Relaxed structures: Pm-3m Sc3InN(100) on Fm-3m Cu(111)

4 cells of Sc3InN(100) on 14 of Cu(111), with [010] along [1-21]; the film is strained by −0.8% and −1.8% in the plane and +1.1% along its normal. The learned potential PET-MAD placed the film on the substrate, for up to three pairs of terminations. DFT then relaxed up to 6 Å on each side of the interface, with the rest of the substrate held and the rest of the film rigid, and the same atoms of each slab alone.

The interface (84 Cu, 12 In, 12 N and 36 Sc atoms), relaxed in r2SCAN+rVV10:
144
Lattice="0 4.3716 0 -17.6675 0 0 0 0 38.4" pbc="T T F"
Cu -16.405 0.724 7.276
Cu -13.881 0.724 7.276
Cu -11.357 0.724 7.276
Cu -8.833 0.724 7.276
Cu -6.309 0.724 7.276
Cu -3.785 0.724 7.276
Cu -1.261 0.724 7.276
Cu -15.143 2.909 7.276
Cu -12.619 2.909 7.276
Cu -10.095 2.909 7.276
Cu -7.571 2.909 7.276
Cu -5.047 2.909 7.276
Cu -2.523 2.909 7.276
Cu 0.001 2.909 7.276
Cu -15.144 1.452 9.303
Cu -12.62 1.452 9.303
Cu -10.096 1.452 9.303
Cu -7.572 1.452 9.303
Cu -5.048 1.452 9.303
Cu -2.524 1.452 9.303
Cu 0 1.452 9.303
Cu -16.406 3.638 9.303
Cu -13.882 3.638 9.303
Cu -11.358 3.638 9.303
Cu -8.834 3.638 9.303
Cu -6.31 3.638 9.303
Cu -3.786 3.638 9.303
Cu -1.262 3.638 9.303
Cu -17.663 0.002 11.336
Cu -15.139 0.002 11.336
Cu -12.615 0.002 11.336
Cu -10.091 0.002 11.336
Cu -7.567 0.002 11.336
Cu -5.043 0.002 11.336
Cu -2.519 0.002 11.336
Cu -16.401 2.188 11.336
Cu -13.877 2.188 11.336
Cu -11.353 2.188 11.336
Cu -8.829 2.188 11.336
Cu -6.305 2.188 11.336
Cu -3.781 2.188 11.336
Cu -1.257 2.188 11.336
Cu -16.4 0.749 13.357
Cu -13.875 0.719 13.392
Cu -11.355 0.748 13.36
Cu -8.807 0.719 13.403
Cu -6.321 0.732 13.389
Cu -3.767 0.734 13.386
Cu -1.278 0.719 13.404
Cu -15.129 2.92 13.381
Cu -12.624 2.917 13.384
Cu -10.078 2.934 13.372
Cu -7.571 2.892 13.412
Cu -5.044 2.94 13.37
Cu -2.515 2.893 13.411
Cu -0.009 2.933 13.373
Cu -5.045 1.504 15.346
Cu -15.114 1.463 15.414
Cu -12.64 1.46 15.427
Cu -10.07 1.489 15.361
Cu -0.019 1.486 15.364
Cu -16.396 3.689 15.355
Cu -11.361 3.686 15.359
Cu -6.337 3.651 15.42
Cu -3.751 3.655 15.414
Cu -13.875 3.621 15.498
Cu -8.795 3.627 15.484
Cu -1.29 3.626 15.492
Cu -7.579 1.432 15.582
Cu -2.505 1.435 15.571
Cu -10.098 0.058 17.343
Cu -5.045 0.07 17.279
Cu -16.398 2.236 17.291
Cu -11.353 2.235 17.305
Cu -17.654 0.056 17.355
Cu -15.161 0.042 17.486
Cu -12.591 0.04 17.51
Cu -6.244 2.241 17.505
Cu -3.838 2.241 17.48
Cu -8.929 2.227 17.713
Cu -1.158 2.225 17.739
Cu -7.534 0.036 17.816
Cu -2.559 0.035 17.792
Cu -13.885 2.217 17.859
Sc -5.074 0.017 19.807
Sc -16.086 2.206 19.82
Sc -11.743 2.206 19.827
Sc -13.913 0.022 19.922
Sc -9.525 0.02 19.879
Sc -0.631 0.021 19.889
Sc -7.324 2.208 19.888
Sc -2.824 2.207 19.884
N -7.302 0.023 20.117
N -2.85 0.023 20.122
N -16.107 0.021 20.193
N -11.717 0.021 20.19
Sc -7.282 0.021 22.234
Sc -2.873 0.021 22.237
In -9.498 2.207 22.246
In -5.077 2.207 22.22
In -0.656 2.207 22.25
Sc -16.118 0.021 22.261
Sc -11.704 0.021 22.26
In -13.911 2.207 22.269
N -16.12 0.021 24.495
Sc -13.911 0.022 24.495
N -11.703 0.021 24.495
Sc -9.495 0.022 24.495
N -7.286 0.021 24.495
Sc -5.078 0.022 24.495
N -2.869 0.021 24.495
Sc -0.661 0.022 24.495
Sc -16.118 2.207 24.494
Sc -11.701 2.207 24.494
Sc -7.284 2.207 24.494
Sc -2.867 2.207 24.494
Sc -16.117 0.022 26.734
Sc -11.7 0.022 26.734
Sc -7.283 0.022 26.734
Sc -2.866 0.022 26.734
In -13.91 2.203 26.701
In -9.493 2.203 26.701
In -5.077 2.203 26.701
In -0.66 2.203 26.701
N -16.116 0.016 28.96
Sc -13.909 0.018 28.98
N -11.699 0.016 28.96
Sc -9.492 0.018 28.98
N -7.282 0.016 28.96
Sc -5.075 0.018 28.98
N -2.866 0.016 28.96
Sc -0.658 0.018 28.98
Sc -16.114 2.203 28.979
Sc -11.697 2.203 28.979
Sc -7.281 2.203 28.979
Sc -2.864 2.203 28.979
In -13.91 2.202 31.091
In -9.493 2.202 31.091
In -5.076 2.202 31.091
In -0.66 2.202 31.091
Sc -16.117 0.02 31.172
Sc -11.7 0.02 31.172
Sc -7.283 0.02 31.172
Sc -2.866 0.02 31.172

The strained slab of Pm-3m Sc3InN(100) alone (12 In, 12 N and 36 Sc atoms), relaxed in r2SCAN+rVV10:
60
Lattice="0 4.3716 0 -17.6675 0 0 0 0 25.6" pbc="T T F"
Sc -13.914 0.014 7.2
Sc -9.495 0.015 7.197
Sc -5.076 0.018 7.198
Sc -0.661 0.016 7.192
Sc -16.122 2.201 7.175
Sc -11.705 2.201 7.173
Sc -7.287 2.203 7.178
Sc -2.868 2.203 7.179
N -16.124 0.011 7.314
N -11.706 0.013 7.315
N -7.288 0.013 7.316
N -2.87 0.014 7.315
Sc -16.12 0.019 9.508
Sc -11.703 0.019 9.507
Sc -7.286 0.019 9.509
Sc -2.866 0.019 9.508
In -13.912 2.202 9.483
In -9.495 2.202 9.483
In -5.077 2.202 9.481
In -0.659 2.202 9.482
N -16.121 0.017 11.751
Sc -13.912 0.019 11.751
N -11.704 0.017 11.751
Sc -9.495 0.019 11.751
N -7.287 0.017 11.751
Sc -5.079 0.019 11.751
N -2.87 0.017 11.751
Sc -0.662 0.019 11.751
Sc -16.119 2.203 11.75
Sc -11.702 2.203 11.75
Sc -7.285 2.203 11.75
Sc -2.868 2.203 11.75
Sc -16.117 0.018 13.99
Sc -11.701 0.018 13.99
Sc -7.284 0.018 13.99
Sc -2.867 0.018 13.99
In -13.911 2.2 13.957
In -9.494 2.2 13.957
In -5.077 2.2 13.957
In -0.66 2.2 13.957
N -16.117 0.012 16.216
Sc -13.909 0.014 16.235
N -11.7 0.012 16.216
Sc -9.492 0.014 16.235
N -7.283 0.012 16.216
Sc -5.075 0.014 16.235
N -2.866 0.012 16.216
Sc -0.659 0.014 16.235
Sc -16.115 2.2 16.235
Sc -11.698 2.2 16.235
Sc -7.281 2.2 16.235
Sc -2.865 2.2 16.235
In -13.911 2.198 18.347
In -9.494 2.198 18.347
In -5.077 2.198 18.347
In -0.66 2.198 18.347
Sc -16.118 0.017 18.427
Sc -11.701 0.017 18.427
Sc -7.284 0.017 18.427
Sc -2.867 0.017 18.427

The interface (84 Cu, 12 In, 12 N and 36 Sc atoms), relaxed in r2SCAN+rVV10:
144
Lattice="0 4.3716 0 -17.6675 0 0 0 0 38.4" pbc="T T F"
Cu -16.405 0.724 7.316
Cu -13.881 0.724 7.316
Cu -11.357 0.724 7.316
Cu -8.833 0.724 7.316
Cu -6.309 0.724 7.316
Cu -3.785 0.724 7.316
Cu -1.261 0.724 7.316
Cu -15.143 2.909 7.316
Cu -12.619 2.909 7.316
Cu -10.095 2.909 7.316
Cu -7.571 2.909 7.316
Cu -5.047 2.909 7.316
Cu -2.523 2.909 7.316
Cu 0.001 2.909 7.316
Cu -15.144 1.452 9.343
Cu -12.62 1.452 9.343
Cu -10.096 1.452 9.343
Cu -7.572 1.452 9.343
Cu -5.048 1.452 9.343
Cu -2.524 1.452 9.343
Cu 0 1.452 9.343
Cu -16.406 3.638 9.343
Cu -13.882 3.638 9.343
Cu -11.358 3.638 9.343
Cu -8.834 3.638 9.343
Cu -6.31 3.638 9.343
Cu -3.786 3.638 9.343
Cu -1.262 3.638 9.343
Cu -17.663 0.002 11.376
Cu -15.139 0.002 11.376
Cu -12.615 0.002 11.376
Cu -10.091 0.002 11.376
Cu -7.567 0.002 11.376
Cu -5.043 0.002 11.376
Cu -2.519 0.002 11.376
Cu -16.401 2.188 11.376
Cu -13.877 2.188 11.376
Cu -11.353 2.188 11.376
Cu -8.829 2.188 11.376
Cu -6.305 2.188 11.376
Cu -3.781 2.188 11.376
Cu -1.257 2.188 11.376
Cu -16.402 0.729 13.436
Cu -13.877 0.738 13.419
Cu -11.346 0.737 13.428
Cu -8.831 0.743 13.423
Cu -6.303 0.743 13.423
Cu -3.787 0.74 13.426
Cu -1.256 0.738 13.42
Cu -17.665 2.912 13.428
Cu -15.136 2.911 13.426
Cu -12.617 2.916 13.421
Cu -10.088 2.921 13.428
Cu -7.567 2.921 13.422
Cu -5.045 2.923 13.427
Cu -2.517 2.917 13.421
Cu -13.874 3.659 15.45
Cu -17.659 1.454 15.494
Cu -15.146 1.451 15.489
Cu -12.601 1.457 15.47
Cu -10.086 1.486 15.496
Cu -7.566 1.478 15.473
Cu -5.047 1.492 15.492
Cu -2.532 1.462 15.469
Cu -16.4 3.62 15.462
Cu -11.365 3.643 15.452
Cu -8.815 3.672 15.456
Cu -6.32 3.672 15.454
Cu -3.767 3.65 15.45
Cu -1.261 3.661 15.452
Cu -5.027 4.359 17.445
Cu -13.862 2.211 17.466
Cu -8.815 2.249 17.532
Cu -6.314 2.248 17.538
Cu -1.276 2.22 17.477
Cu -17.648 4.319 17.518
Cu -15.149 4.321 17.525
Cu -10.111 4.349 17.458
Cu -12.624 0.011 17.556
Cu -2.51 0.029 17.563
Cu -7.568 0.09 17.589
Cu -16.401 2.105 17.596
Cu -11.346 2.167 17.57
Cu -3.788 2.186 17.563
Sc -14.141 1.081 19.838
Sc -9.725 1.06 19.837
Sc -5.308 1.057 19.835
Sc -0.892 1.078 19.839
In -7.518 3.207 19.942
In -16.351 3.312 19.947
In -11.935 3.266 19.951
In -3.095 3.252 19.95
Sc -16.35 1.087 22.103
N -14.142 1.08 22.135
Sc -11.933 1.073 22.102
N -9.725 1.065 22.133
Sc -7.516 1.054 22.1
N -5.308 1.063 22.132
Sc -3.099 1.069 22.102
N -0.89 1.078 22.136
Sc -5.308 3.249 22.104
Sc -14.143 3.264 22.107
Sc -9.725 3.251 22.106
Sc -0.89 3.262 22.108
Sc -14.142 1.073 24.347
Sc -9.724 1.069 24.346
Sc -5.308 1.069 24.346
Sc -0.891 1.072 24.347
In -16.35 3.262 24.358
In -11.933 3.258 24.357
In -7.516 3.252 24.356
In -3.1 3.256 24.357
Sc -16.351 1.072 26.586
N -14.142 1.071 26.586
Sc -11.934 1.072 26.586
N -9.725 1.071 26.586
Sc -7.517 1.072 26.586
N -5.308 1.071 26.586
Sc -3.1 1.072 26.586
N -0.891 1.071 26.586
Sc -14.14 3.256 26.585
Sc -9.723 3.256 26.585
Sc -5.306 3.256 26.585
Sc -0.889 3.256 26.585
Sc -14.139 1.072 28.829
Sc -9.722 1.072 28.829
Sc -5.306 1.072 28.829
Sc -0.889 1.072 28.829
In -16.348 3.254 28.852
In -11.931 3.254 28.852
In -7.514 3.254 28.852
In -3.097 3.254 28.852
N -14.142 1.064 31.02
N -9.725 1.064 31.02
N -5.308 1.064 31.02
N -0.891 1.064 31.02
Sc -16.351 1.067 31.145
Sc -11.934 1.067 31.145
Sc -7.517 1.067 31.145
Sc -3.101 1.067 31.145
Sc -14.141 3.253 31.157
Sc -9.724 3.253 31.157
Sc -5.308 3.253 31.157
Sc -0.891 3.253 31.157

The strained slab of Pm-3m Sc3InN(100) alone (12 In, 12 N and 36 Sc atoms), relaxed in r2SCAN+rVV10:
60
Lattice="0 4.3716 0 -17.6675 0 0 0 0 25.6" pbc="T T F"
Sc -14.142 1.069 7.141
Sc -9.725 1.069 7.141
Sc -5.308 1.069 7.141
Sc -0.891 1.069 7.141
In -16.35 3.255 7.251
In -11.934 3.255 7.251
In -7.517 3.255 7.251
In -3.1 3.255 7.251
Sc -14.142 3.255 9.349
Sc -9.725 3.255 9.349
Sc -5.308 3.255 9.349
Sc -0.891 3.255 9.349
Sc -16.351 1.069 9.358
N -14.142 1.069 9.373
Sc -11.934 1.069 9.358
N -9.725 1.069 9.373
Sc -7.517 1.069 9.358
N -5.308 1.069 9.373
Sc -3.1 1.069 9.358
N -0.891 1.069 9.373
Sc -14.142 1.07 11.609
Sc -9.725 1.07 11.609
Sc -5.308 1.07 11.609
Sc -0.892 1.07 11.609
In -16.35 3.255 11.628
In -11.934 3.255 11.628
In -7.517 3.255 11.628
In -3.1 3.255 11.628
Sc -16.351 1.071 13.853
N -14.143 1.07 13.852
Sc -11.934 1.071 13.853
N -9.726 1.07 13.852
Sc -7.518 1.071 13.853
N -5.309 1.07 13.852
Sc -3.101 1.071 13.853
N -0.892 1.07 13.852
Sc -14.141 3.256 13.852
Sc -9.724 3.256 13.852
Sc -5.307 3.256 13.852
Sc -0.89 3.256 13.852
Sc -14.14 1.071 16.095
Sc -9.723 1.071 16.095
Sc -5.306 1.071 16.095
Sc -0.889 1.071 16.095
In -16.349 3.253 16.119
In -11.932 3.253 16.119
In -7.515 3.253 16.119
In -3.098 3.253 16.119
N -14.143 1.063 18.287
N -9.726 1.063 18.287
N -5.309 1.063 18.287
N -0.892 1.063 18.287
Sc -16.352 1.066 18.412
Sc -11.935 1.066 18.412
Sc -7.518 1.066 18.412
Sc -3.101 1.066 18.412
Sc -14.142 3.253 18.423
Sc -9.725 3.253 18.423
Sc -5.308 3.253 18.423
Sc -0.891 3.253 18.423
